Relaxed crystal structures

CoMoF7 (Cmmm), relaxed in r2SCAN+U+rVV10:
{"group": "Cmmm", "cell": {"a": 3.624, "b": 9.235, "c": 6.406}, "sites": [["Co", "2a", 0, 0, 0], ["Mo", "2d", 0, 0, 0.5], ["F", "2b", 0.5, 0, 0], ["F", "4j", 0, 0.3796, 0.5], ["F", "8n", 0, 0.1282, 0.2379]]}

CoMoF7 (Imma), relaxed in r2SCAN+U+rVV10:
{"group": "Imma", "cell": {"a": 7.365, "b": 11.507, "c": 6.264}, "sites": [["Co", "4c", 0.25, 0.25, 0.25], ["Mo", "4a", 0, 0, 0], ["F", "4e", 0, 0.25, 0.3407], ["F", "8h", 0, 0.0298, 0.715], ["F", "16j", 0.1859, 0.1165, 0.0377]]}

CoMoF7 (P1), relaxed in r2SCAN+U+rVV10:
{"group": "P1", "cell": {"a": 5.032, "b": 5.04, "c": 31.457, "alpha": 90.48, "beta": 90.02, "gamma": 119.94}, "sites": [["Co", "1a", 0, 0, 0], ["Co", "1a", 0.0014, 0.0006, 0.6438], ["Co", "1a", 0.3303, 0.6628, 0.2853], ["Co", "1a", 0.3344, 0.6667, 0.6416], ["Co", "1a", 0.6654, 0.3282, 0.5704], ["Co", "1a", 0.6707, 0.3389, 0.715], ["Mo", "1a", 0.0066, 0.0094, 0.7908], ["Mo", "1a", 0.3308, 0.6688, 0.0761], ["Mo", "1a", 0.3328, 0.6588, 0.4945], ["Mo", "1a", 0.6672, 0.3347, 0.3614], ["Mo", "1a", 0.6691, 0.3311, 0.9239], ["Mo", "1a", 0.9933, 0.991, 0.2092], ["F", "1a", 0.0019, 0.3544, 0.4667], ["F", "1a", 0.004, 0.6652, 0.6783], ["F", "1a", 0.0095, 0.3165, 0.1824], ["F", "1a", 0.0117, 0.3805, 0.8974], ["F", "1a", 0.0218, 0.7133, 0.2498], ["F", "1a", 0.028, 0.6437, 0.5347], ["F", "1a", 0.0499, 0.3606, 0.035], ["F", "1a", 0.281, 0.3001, 0.2493], ["F", "1a", 0.2952, 0.9844, 0.1763], ["F", "1a", 0.3007, 0.9696, 0.039], ["F", "1a", 0.3027, 0.3473, 0.8184], ["F", "1a", 0.3317, 0.3639, 0.1083], ["F", "1a", 0.3321, 0.9644, 0.4625], ["F", "1a", 0.3327, 0.0037, 0.6076], ["F", "1a", 0.3362, 0.036, 0.7534], ["F", "1a", 0.3405, 0.0255, 0.8958], ["F", "1a", 0.3405, 0.3425, 0.6782], ["F", "1a", 0.3593, 0.3552, 0.5316], ["F", "1a", 0.3632, 0.3074, 0.9641], ["F", "1a", 0.3648, 0.3407, 0.3943], ["F", "1a", 0.3795, 0.0255, 0.3214], ["F", "1a", 0.6196, 0.9671, 0.5351], ["F", "1a", 0.6368, 0.6927, 0.0359], ["F", "1a", 0.6387, 0.6126, 0.3208], ["F", "1a", 0.6512, 0.0093, 0.3882], ["F", "1a", 0.6594, 0.9743, 0.1043], ["F", "1a", 0.663, 0.0031, 0.6777], ["F", "1a", 0.6638, 0.9608, 0.247], ["F", "1a", 0.6683, 0.6363, 0.8918], ["F", "1a", 0.6721, 0.7038, 0.4676], ["F", "1a", 0.6728, 0.6643, 0.6073], ["F", "1a", 0.6979, 0.65, 0.1821], ["F", "1a", 0.6993, 0.0305, 0.961], ["F", "1a", 0.704, 0.0162, 0.8236], ["F", "1a", 0.7127, 0.7018, 0.7508], ["F", "1a", 0.9501, 0.6394, 0.965], ["F", "1a", 0.9625, 0.6755, 0.3885], ["F", "1a", 0.9839, 0.2929, 0.7507], ["F", "1a", 0.9865, 0.6814, 0.8174], ["F", "1a", 0.9882, 0.6196, 0.1026], ["F", "1a", 0.9965, 0.3255, 0.6071], ["F", "1a", 0.9967, 0.3649, 0.3236]]}

CoMoF7 (P-3), relaxed in r2SCAN+U+rVV10:
{"group": "P-3", "cell": {"a": 5.052, "c": 31.613}, "sites": [["Co", "2d", "1/3", "2/3", 0.0003], ["Co", "2c", 0, 0, 0.0717], ["Co", "2d", "2/3", "1/3", 0.218], ["Mo", "2d", "1/3", "2/3", 0.1449], ["Mo", "2c", 0, 0, 0.2926], ["Mo", "2d", "2/3", "1/3", 0.4294], ["F", "6g", 0.3333, 0.0026, 0.0351], ["F", "6g", 0.3167, 0.3439, 0.1082], ["F", "6g", 0.352, 0.9885, 0.1818], ["F", "6g", 0.975, 0.6789, 0.2549], ["F", "6g", 0.0089, 0.3186, 0.3214], ["F", "6g", 0.9633, 0.6303, 0.3961], ["F", "6g", 0.3694, 0.0373, 0.4626]]}

CoMoF7 (P-1), relaxed in r2SCAN+U+rVV10:
{"group": "P-1", "cell": {"a": 5.436, "b": 6.854, "c": 7.262, "alpha": 104.38, "beta": 96.14, "gamma": 76.09}, "sites": [["Co", "2i", 0.815, 0.1894, 0.074], ["Mo", "2i", 0.2565, 0.2445, 0.7365], ["F", "2i", 0.1704, 0.0655, 0.1257], ["F", "2i", 0.9622, 0.3203, 0.8872], ["F", "2i", 0.304, 0.9603, 0.7461], ["F", "2i", 0.0382, 0.2136, 0.5291], ["F", "2i", 0.5625, 0.1868, 0.629], ["F", "2i", 0.2205, 0.5334, 0.7347], ["F", "2i", 0.4464, 0.2991, 0.9779]]}

CoMoF7 (P21/m), relaxed in r2SCAN+U+rVV10:
{"group": "P2_1/m", "cell": {"a": 5.82, "b": 7.426, "c": 6.207, "beta": 101.43}, "sites": [["Co", "2a", 0, 0, 0], ["Mo", "2e", 0.5479, 0.25, 0.2268], ["F", "2e", 0.9823, 0.25, 0.9124], ["F", "4f", 0.31, 0.067, 0.2199], ["F", "4f", 0.7826, 0.0667, 0.2213], ["F", "2e", 0.6068, 0.25, 0.5241], ["F", "2e", 0.4825, 0.25, 0.9277]]}

CoMoF7 (P21), relaxed in r2SCAN+U+rVV10:
{"group": "P2_1", "cell": {"a": 7.572, "b": 7.656, "c": 7.73, "beta": 91.19}, "sites": [["Co", "2a", 0.0027, 0, 0.2515], ["Co", "2a", 0.471, 0.0156, 0.7538], ["Mo", "2a", 0.033, 0.4884, 0.2252], ["Mo", "2a", 0.4863, 0.5243, 0.7257], ["F", "2a", 0.0283, 0.2385, 0.7348], ["F", "2a", 0.0284, 0.5055, 0.4727], ["F", "2a", 0.0487, 0.0709, 0.0007], ["F", "2a", 0.0536, 0.2465, 0.3193], ["F", "2a", 0.1498, 0.3609, 0.06], ["F", "2a", 0.2161, 0.9253, 0.7689], ["F", "2a", 0.2475, 0.5567, 0.8219], ["F", "2a", 0.2713, 0.588, 0.2437], ["F", "2a", 0.2709, 0.9565, 0.2289], ["F", "2a", 0.3437, 0.6185, 0.5549], ["F", "2a", 0.4005, 0.978, 0.5025], ["F", "2a", 0.4185, 0.2795, 0.7228], ["F", "2a", 0.4332, 0.2653, 0.2486], ["F", "2a", 0.4838, 0.0221, 0.0203]]}

CoMoF7 (P-1), relaxed in r2SCAN+U+rVV10:
{"group": "P-1", "cell": {"a": 5.055, "b": 5.026, "c": 31.836, "alpha": 89.78, "beta": 90.21, "gamma": 120.26}, "sites": [["Co", "2i", 0.3338, 0.6663, 0], ["Co", "2i", 0.0022, -0.0017, 0.0719], ["Co", "2i", 0.6623, 0.3244, 0.2188], ["Mo", "2i", 0.332, 0.6609, 0.1455], ["Mo", "2i", 0.9981, 0.9928, 0.2936], ["Mo", "2i", 0.6629, 0.3323, 0.4298], ["F", "2i", 0.3348, 0, 0.0355], ["F", "2i", 0.9981, 0.3271, 0.0346], ["F", "2i", 0.6694, 0.6693, 0.0351], ["F", "2i", 0.3166, 0.3303, 0.1086], ["F", "2i", 0.6613, 0.9611, 0.1102], ["F", "2i", 0.0309, 0.6791, 0.109], ["F", "2i", 0.3503, 0.9921, 0.1824], ["F", "2i", 0.0028, 0.3593, 0.1806], ["F", "2i", 0.6283, 0.6412, 0.1826], ["F", "2i", 0.9652, 0.6592, 0.2568], ["F", "2i", 0.3019, 0.2819, 0.2537], ["F", "2i", 0.7138, 0.0141, 0.2536], ["F", "2i", 0.6606, 0.6987, 0.3209], ["F", "2i", 1.0016, 0.301, 0.3256], ["F", "2i", 0.3277, 0.0151, 0.3202], ["F", "2i", 0.9557, 0.63, 0.3959], ["F", "2i", 0.3641, 0.3307, 0.3969], ["F", "2i", 0.6561, 0.0288, 0.3974], ["F", "2i", 0.3664, 0.0371, 0.4634], ["F", "2i", 0.9638, 0.3349, 0.4623], ["F", "2i", 0.6687, 0.6327, 0.4628]]}

CoMoF7 (Imma), relaxed in HSE06+D3:
{"group": "Imma", "cell": {"a": 7.336, "b": 11.338, "c": 6.595}, "sites": [["Co", "4c", 0.25, 0.25, 0.25], ["Mo", "4a", 0, 0, 0], ["F", "4e", 0, 0.25, 0.3397], ["F", "8h", 0, 0.0321, 0.7318], ["F", "16j", 0.1836, 0.1178, 0.0396]]}

CoMoF7 (P-1), relaxed in HSE06+D3:
{"group": "P-1", "cell": {"a": 5.154, "b": 5.145, "c": 31.981, "alpha": 89.8, "beta": 90.25, "gamma": 120.52}, "sites": [["Co", "2i", 0.3336, 0.6662, 0.0005], ["Co", "2i", 0.0022, 0, 0.0695], ["Co", "2i", 0.6587, 0.325, 0.2143], ["Mo", "2i", 0.3302, 0.6626, 0.142], ["Mo", "2i", 0.9931, 0.9923, 0.2885], ["Mo", "2i", 0.6605, 0.332, 0.428], ["F", "2i", 0.3352, 0.0028, 0.0341], ["F", "2i", 0.995, 0.3285, 0.0339], ["F", "2i", 0.6721, 0.6671, 0.0339], ["F", "2i", 0.3013, 0.3325, 0.1062], ["F", "2i", 0.6575, 0.9514, 0.1074], ["F", "2i", 0.0441, 0.6924, 0.106], ["F", "2i", 0.3626, 0.9902, 0.1782], ["F", "2i", 0.002, 0.3779, 0.1765], ["F", "2i", 0.6086, 0.6279, 0.1787], ["F", "2i", 0.9452, 0.6618, 0.2522], ["F", "2i", 0.2985, 0.2664, 0.2495], ["F", "2i", 0.7268, 0.0313, 0.2491], ["F", "2i", 0.6604, 0.7129, 0.3155], ["F", "2i", 0.0077, 0.294, 0.3205], ["F", "2i", 0.3055, -0.0009, 0.3152], ["F", "2i", 0.9452, 0.6191, 0.3943], ["F", "2i", 0.3689, 0.329, 0.3957], ["F", "2i", 0.6517, 0.037, 0.3961], ["F", "2i", 0.3728, 0.0467, 0.4616], ["F", "2i", 0.9538, 0.3359, 0.4601], ["F", "2i", 0.6687, 0.6248, 0.4605]]}

CoMoF7 (P21/c), relaxed in r2SCAN+U+rVV10:
{"group": "P2_1/c", "cell": {"a": 8.092, "b": 5.581, "c": 13.257, "beta": 125.97}, "sites": [["Co", "4e", 0.1389, 0.0187, 0.247], ["Mo", "4e", 0.317, 0.7325, 0.5539], ["F", "4e", 0.0078, 0.2153, 0.3021], ["F", "4e", 0.0277, 0.6812, 0.4288], ["F", "4e", 0.2734, 0.0289, 0.5905], ["F", "4e", 0.3066, 0.616, 0.687], ["F", "4e", 0.33, 0.6327, 0.9255], ["F", "4e", 0.3531, 0.0692, 0.0177], ["F", "4e", 0.39, 0.2496, 0.3266]]}
